Relaxed structures: VWAsP

Films of VWAsP were cut with (010) or (100) faces. Each has the bulk's composition, and bare surfaces. Indices refer to the conventional cell of the ordered crystal (Pmn21). The in-plane lattice was held at the bulk's, and all atoms relaxed.

The (100) surface of VWAsP (Pmn21), 9.8 Å film, relaxed in r2SCAN:
24
Lattice="5.7602 0 0 0 6.2325 0 0 0 21.1498" pbc="T T F"
As 2.606 1.487 6.215
P 5.439 3.917 6.395
W 1.368 5.494 6.745
V 4.459 6.179 6.71
W 4.297 2.262 7.988
V 1.33 3.129 8.006
P 0.341 0.788 8.132
As 3.265 4.649 8.078
As 2.554 1.619 9.738
P 5.478 3.75 9.726
W 1.412 5.43 9.683
V 4.432 6.228 9.693
P 0.282 0.634 11.423
As 3.207 4.735 11.412
W 4.348 2.314 11.467
V 1.328 3.112 11.457
P 5.419 3.905 13.017
V 4.43 0.013 13.144
As 2.495 1.533 13.072
W 1.463 5.378 13.162
W 4.392 2.377 14.405
V 1.301 3.063 14.44
P 0.321 0.801 14.755
As 3.154 4.603 14.935

The (100) surface of VWAsP (Pmn21), 9.8 Å film, relaxed in PBEsol:
24
Lattice="5.7046 0 0 0 6.2506 0 0 0 21.1498" pbc="T T F"
As 2.508 1.507 6.37
P 5.338 3.936 6.495
V 4.382 6.203 6.746
W 1.371 5.476 6.774
P 0.359 0.787 8.141
W 4.268 2.274 8.065
V 1.31 3.141 8.067
As 3.255 4.647 8.126
W 1.4 5.446 9.721
V 4.386 6.247 9.718
As 2.487 1.603 9.757
P 5.391 3.798 9.752
P 0.313 0.673 11.398
W 4.304 2.321 11.429
V 1.319 3.121 11.432
As 3.218 4.728 11.393
As 2.45 1.521 13.024
P 5.345 3.912 13.009
V 4.394 0.016 13.083
W 1.437 5.399 13.085
W 4.334 2.351 14.376
V 1.323 3.077 14.404
P 0.367 0.811 14.655
As 3.197 4.633 14.78
